Relaxed structures: Pm-3m LuMg(111) on P-3m1 La2O3(0001)

4 cells of LuMg(111) on 7 of La2O3(0001), with [1-10] along [5-4-10]; the film is strained by −1.1% and −1.1% in the plane and +0.5% along its normal. The learned potential PET-MAD placed the film on the substrate, for up to three pairs of terminations. DFT then relaxed up to 6 Å on each side of the interface, with the rest of the substrate held and the rest of the film rigid, and the same atoms of each slab alone.

The interface (42 La, 24 Lu, 24 Mg and 63 O atoms), relaxed in r2SCAN+rVV10:
153
Lattice="-1.9621 10.1951 0 -7.8482 -6.7967 0 0 0 43.2" pbc="T T F"
O -7.849 -4.535 6.505
O -5.888 -1.136 6.505
O -1.963 -1.136 6.505
O -7.849 2.262 6.505
O -3.925 2.262 6.505
O -5.887 5.66 6.505
O -1.963 5.66 6.505
La -7.851 -2.271 7.133
La -3.927 -2.271 7.133
La -5.889 1.127 7.133
La -1.965 1.127 7.133
La -7.851 4.525 7.133
La -3.927 4.525 7.133
La -1.965 7.924 7.133
O -7.846 -6.79 8.668
O -5.883 -3.392 8.668
O -7.846 0.007 8.668
O -3.921 0.007 8.668
O -5.883 3.405 8.668
O -1.959 3.405 8.668
O -3.921 6.803 8.668
La -7.851 -4.533 10.162
La -5.889 -1.135 10.162
La -1.965 -1.135 10.162
La -7.851 2.263 10.162
La -3.927 2.263 10.162
La -5.889 5.662 10.162
La -1.965 5.662 10.162
O -7.846 -2.265 10.835
O -3.922 -2.265 10.835
O -5.884 1.134 10.835
O -1.96 1.134 10.835
O -7.846 4.532 10.835
O -3.922 4.532 10.835
O -1.96 7.93 10.835
O -7.848 -4.531 12.601
O -5.886 -1.133 12.601
O -1.962 -1.133 12.601
O -7.848 2.266 12.601
O -3.924 2.266 12.601
O -5.886 5.664 12.601
O -1.962 5.664 12.601
La -7.848 -2.266 13.259
La -3.924 -2.266 13.259
La -5.886 1.133 13.259
La -1.962 1.133 13.259
La -7.848 4.531 13.259
La -3.924 4.531 13.259
La -1.962 7.929 13.259
O -5.886 -3.398 14.75
O -7.848 0 14.75
O -3.924 0 14.75
O 0 0 14.75
O -5.886 3.398 14.75
O -1.962 3.398 14.75
O -3.924 6.797 14.75
La -7.848 -4.531 16.24
La -5.886 -1.133 16.24
La -1.962 -1.133 16.24
La -7.848 2.266 16.24
La -3.924 2.266 16.24
La -5.886 5.664 16.24
La -1.962 5.664 16.24
O -7.848 -2.266 16.898
O -3.924 -2.266 16.898
O -5.886 1.133 16.898
O -1.962 1.133 16.898
O -7.848 4.531 16.898
O -3.924 4.531 16.898
O -1.962 7.929 16.898
O -5.945 -1.105 18.648
O -2.013 -1.146 18.61
O -1.921 5.699 18.64
O -7.75 2.229 18.739
O -3.89 2.236 18.688
O -7.923 -4.469 18.755
O -5.893 5.583 19.062
La -3.973 -2.213 19.294
La -3.788 4.474 19.335
La -7.865 -2.22 19.414
La -1.952 1.037 19.44
La -5.797 1.105 19.405
La -8.052 4.435 19.397
La -1.996 7.994 19.353
O -2.062 10.097 20.447
O -4.027 -0.48 20.863
O -6.032 -3.18 20.983
O -3.743 7.067 20.954
O -5.369 3.158 21.137
O -2.152 4.056 21.069
O -7.662 0.042 21.231
La -5.878 5.638 21.705
O -1.947 1.282 22.041
O -7.773 4.345 22.035
La -2.11 -1.063 22.367
La -7.713 -4.677 22.523
La -1.951 6.003 22.523
La -5.847 -1.344 22.558
La -7.326 2.143 22.55
La -3.639 2.756 22.704
O -3.861 -2.697 23.152
O -4.187 5.158 23.241
O -1.807 8.494 23.162
O -8.005 -2.384 23.287
O -5.228 0.952 23.297
Lu -5.11 6.314 24.773
Lu -1.756 8.915 25.194
Lu -8.287 -2.445 25.321
Lu -4.853 0.744 25.311
Mg -1.668 1.324 25.878
Mg -6.576 3.226 26.094
Mg -5.454 -2.147 26.391
Mg -2.567 6.321 26.481
Lu -6.672 -4.944 27.214
Lu -3.572 3.456 27.246
Lu -2.541 -1.421 27.325
Lu -7.477 0.258 27.314
Mg -5.557 5.85 28.183
Mg -9.462 2.425 28.448
Mg -8.51 -2.608 28.467
Mg -4.579 0.705 28.499
Lu -1.629 1.307 29.387
Lu -6.526 3.02 29.399
Lu -5.566 -2.137 29.481
Lu -2.65 6.394 29.517
Mg -6.553 -4.949 30.562
Mg -2.629 -1.55 30.562
Mg -7.534 0.149 30.562
Mg -3.61 3.547 30.562
Lu -8.515 -2.683 31.639
Lu -4.591 0.715 31.639
Lu -9.496 2.414 31.639
Lu -5.572 5.813 31.639
Mg -5.571 -2.118 32.59
Mg -1.647 1.28 32.59
Mg -6.552 2.979 32.59
Mg -2.628 6.378 32.59
Lu -6.554 -4.948 33.777
Lu -2.63 -1.55 33.777
Lu -7.535 0.149 33.777
Lu -3.611 3.548 33.777
Mg -8.515 -2.688 34.977
Mg -4.591 0.711 34.977
Mg -9.496 2.41 34.977
Mg -5.572 5.808 34.977
Lu -5.573 -2.121 35.666
Lu -1.649 1.277 35.666
Lu -6.554 2.976 35.666
Lu -2.63 6.375 35.666
Mg -6.554 -4.952 36.787
Mg -2.63 -1.553 36.787
Mg -7.535 0.146 36.787
Mg -3.611 3.544 36.787

The strained slab of Pm-3m LuMg(111) alone (24 Lu and 24 Mg atoms), relaxed in r2SCAN+rVV10:
48
Lattice="-1.9621 10.1951 0 -7.8482 -6.7967 0 0 0 25.6" pbc="T T F"
Lu -8.436 -2.624 7.06
Lu -4.544 0.738 7.059
Lu -9.494 2.483 7.062
Lu -5.565 5.912 7.061
Mg -1.622 1.343 8.03
Mg -6.523 3.026 7.999
Mg -2.599 6.418 8.006
Mg -5.541 -2.061 8.056
Lu -6.522 -4.901 9.037
Lu -2.595 -1.507 9.039
Lu -7.513 0.198 9.033
Lu -3.585 3.6 9.027
Mg -8.491 -2.64 10.202
Mg -4.566 0.76 10.199
Mg -9.47 2.46 10.202
Mg -5.548 5.855 10.204
Lu -5.556 -2.093 11.233
Lu -1.632 1.306 11.233
Lu -6.536 3.004 11.231
Lu -2.612 6.402 11.227
Mg -6.539 -4.93 12.328
Mg -2.615 -1.532 12.328
Mg -7.52 0.168 12.328
Mg -3.596 3.566 12.328
Lu -8.501 -2.664 13.405
Lu -4.577 0.734 13.405
Lu -9.482 2.433 13.405
Lu -5.558 5.832 13.405
Mg -5.557 -2.099 14.356
Mg -1.633 1.299 14.356
Mg -6.538 2.998 14.356
Mg -2.614 6.396 14.356
Lu -6.54 -4.929 15.543
Lu -2.616 -1.531 15.543
Lu -7.521 0.168 15.543
Lu -3.597 3.567 15.543
Mg -8.502 -2.669 16.743
Mg -4.577 0.73 16.743
Mg -9.482 2.429 16.743
Mg -5.558 5.827 16.743
Lu -5.559 -2.102 17.432
Lu -1.635 1.296 17.432
Lu -6.54 2.995 17.432
Lu -2.616 6.394 17.432
Mg -6.541 -4.933 18.553
Mg -2.616 -1.534 18.553
Mg -7.522 0.165 18.553
Mg -3.598 3.563 18.553

The interface (42 La, 24 Lu, 24 Mg and 63 O atoms), relaxed in r2SCAN+rVV10:
153
Lattice="-1.9621 10.1951 0 -7.8482 -6.7967 0 0 0 43.2" pbc="T T F"
O -7.849 -4.535 6.699
O -5.888 -1.136 6.699
O -1.963 -1.136 6.699
O -7.849 2.262 6.699
O -3.925 2.262 6.699
O -5.887 5.66 6.699
O -1.963 5.66 6.699
La -7.851 -2.271 7.327
La -3.927 -2.271 7.327
La -5.889 1.127 7.327
La -1.965 1.127 7.327
La -7.851 4.525 7.327
La -3.927 4.525 7.327
La -1.965 7.924 7.327
O -7.846 -6.79 8.862
O -5.883 -3.392 8.862
O -7.846 0.007 8.862
O -3.921 0.007 8.862
O -5.883 3.405 8.862
O -1.959 3.405 8.862
O -3.921 6.803 8.862
La -7.851 -4.533 10.357
La -5.889 -1.135 10.357
La -1.965 -1.135 10.357
La -7.851 2.263 10.357
La -3.927 2.263 10.357
La -5.889 5.662 10.357
La -1.965 5.662 10.357
O -7.846 -2.265 11.03
O -3.922 -2.265 11.03
O -5.884 1.134 11.03
O -1.96 1.134 11.03
O -7.846 4.532 11.03
O -3.922 4.532 11.03
O -1.96 7.93 11.03
O -7.848 -4.531 12.796
O -5.886 -1.133 12.796
O -1.962 -1.133 12.796
O -7.848 2.266 12.796
O -3.924 2.266 12.796
O -5.886 5.664 12.796
O -1.962 5.664 12.796
La -7.848 -2.266 13.454
La -3.924 -2.266 13.454
La -5.886 1.133 13.454
La -1.962 1.133 13.454
La -7.848 4.531 13.454
La -3.924 4.531 13.454
La -1.962 7.929 13.454
O -5.886 -3.398 14.944
O -7.848 0 14.944
O -3.924 0 14.944
O 0 0 14.944
O -5.886 3.398 14.944
O -1.962 3.398 14.944
O -3.924 6.797 14.944
La -7.848 -4.531 16.435
La -5.886 -1.133 16.435
La -1.962 -1.133 16.435
La -7.848 2.266 16.435
La -3.924 2.266 16.435
La -5.886 5.664 16.435
La -1.962 5.664 16.435
O -7.848 -2.266 17.093
O -3.924 -2.266 17.093
O -5.886 1.133 17.093
O -1.962 1.133 17.093
O -7.848 4.531 17.093
O -3.924 4.531 17.093
O -1.962 7.929 17.093
O -7.886 -4.537 18.821
O -5.87 -1.099 18.821
O -5.862 5.635 18.82
O -1.919 -1.098 18.959
O -7.837 2.211 18.956
O -3.924 2.264 19.007
O -2.014 5.683 18.955
La -7.809 -2.276 19.529
La -3.951 -2.296 19.531
La -7.857 4.57 19.53
La -5.889 1.079 19.593
La -1.915 1.155 19.593
La -3.968 4.559 19.594
La -1.96 7.928 19.553
O -7.631 -6.389 21.098
O -5.891 -3.397 21.113
O -7.603 -0.388 21.096
O -4.379 6.767 21.101
O -3.974 -0.334 21.175
O -1.647 3.525 21.174
O -6.148 3.615 21.176
O -1.962 7.93 22.031
La -2.062 -1.357 22.512
La -7.993 2.467 22.511
La -1.72 5.687 22.509
La -7.946 -4.49 22.591
La -5.802 -1.064 22.596
La -5.861 5.553 22.606
La -3.923 2.259 22.789
O -1.993 0.959 22.997
O -6.022 1.25 23.001
O -3.751 4.578 23.019
O -4.17 -2.583 23.839
O -7.445 -2.314 23.845
O -8.005 4.917 23.847
Mg -5.881 -3.395 24.887
Mg -1.883 0.543 25.024
Mg -6.45 1.355 25.025
Mg -3.443 4.926 25.035
Lu -3.21 -2.537 25.751
Lu -7.957 -1.514 25.759
Lu -8.444 4.061 25.756
Mg -1.957 7.933 25.889
Lu -3.933 2.274 26.502
Mg -5.116 -0.527 27.009
Mg -0.905 2.627 27.025
Mg -5.744 4.717 27.022
Lu -5.886 -3.391 28.052
Lu -1.905 -0.141 28.063
Lu -7.007 1.731 28.062
Lu -2.841 5.201 28.077
Mg -7.785 -1.159 29.131
Mg -8.848 4.021 29.122
Mg -4.942 7.299 29.134
Mg -3.913 2.259 29.354
Lu -4.898 -0.578 30.226
Lu -0.974 2.82 30.226
Lu -5.879 4.519 30.226
Lu -1.954 7.918 30.226
Mg -5.879 -3.41 31.302
Mg -1.954 -0.012 31.302
Mg -6.86 1.687 31.302
Mg -2.936 5.086 31.302
Lu -7.842 -1.145 32.321
Lu -3.918 2.254 32.321
Lu -8.823 3.953 32.321
Lu -4.899 7.351 32.321
Mg -4.896 -0.579 33.422
Mg -0.972 2.82 33.422
Mg -5.877 4.519 33.422
Mg -1.953 7.917 33.422
Lu -5.877 -3.409 34.555
Lu -1.953 -0.01 34.555
Lu -6.858 1.689 34.555
Lu -2.934 5.087 34.555
Mg -7.839 -1.145 35.486
Mg -3.915 2.253 35.486
Mg -8.82 3.953 35.486
Mg -4.896 7.351 35.486
Lu -4.896 -0.578 36.547
Lu -0.972 2.82 36.547
Lu -5.877 4.52 36.547
Lu -1.953 7.918 36.547

The strained slab of Pm-3m LuMg(111) alone (24 Lu and 24 Mg atoms), relaxed in r2SCAN+rVV10:
48
Lattice="-1.9621 10.1951 0 -7.8482 -6.7967 0 0 0 25.6" pbc="T T F"
Mg -5.879 -3.386 6.995
Mg -1.955 0.013 6.995
Mg -6.86 1.712 6.995
Mg -2.936 5.11 6.995
Lu -7.839 -1.115 8.141
Lu -3.915 2.283 8.141
Lu -8.82 3.982 8.141
Lu -4.896 7.381 8.141
Mg -4.899 -0.555 8.831
Mg -0.974 2.844 8.831
Mg -5.88 4.543 8.831
Mg -1.956 7.941 8.831
Lu -5.881 -3.389 10.043
Lu -1.957 0.01 10.043
Lu -6.862 1.709 10.043
Lu -2.938 5.107 10.043
Mg -7.846 -1.128 11.214
Mg -3.921 2.271 11.214
Mg -8.827 3.97 11.214
Mg -4.903 7.368 11.214
Lu -4.904 -0.562 12.223
Lu -0.98 2.836 12.223
Lu -5.885 4.535 12.223
Lu -1.961 7.933 12.223
Mg -5.885 -3.394 13.3
Mg -1.961 0.004 13.3
Mg -6.866 1.703 13.3
Mg -2.942 5.101 13.3
Lu -7.848 -1.129 14.318
Lu -3.924 2.27 14.318
Lu -8.829 3.969 14.318
Lu -4.905 7.367 14.318
Mg -4.902 -0.563 15.419
Mg -0.978 2.835 15.419
Mg -5.883 4.535 15.419
Mg -1.959 7.933 15.419
Lu -5.883 -3.393 16.553
Lu -1.959 0.005 16.553
Lu -6.864 1.705 16.553
Lu -2.94 5.103 16.553
Mg -7.845 -1.129 17.484
Mg -3.921 2.269 17.484
Mg -8.826 3.968 17.484
Mg -4.902 7.367 17.484
Lu -4.902 -0.562 18.544
Lu -0.978 2.836 18.544
Lu -5.883 4.535 18.544
Lu -1.959 7.934 18.544
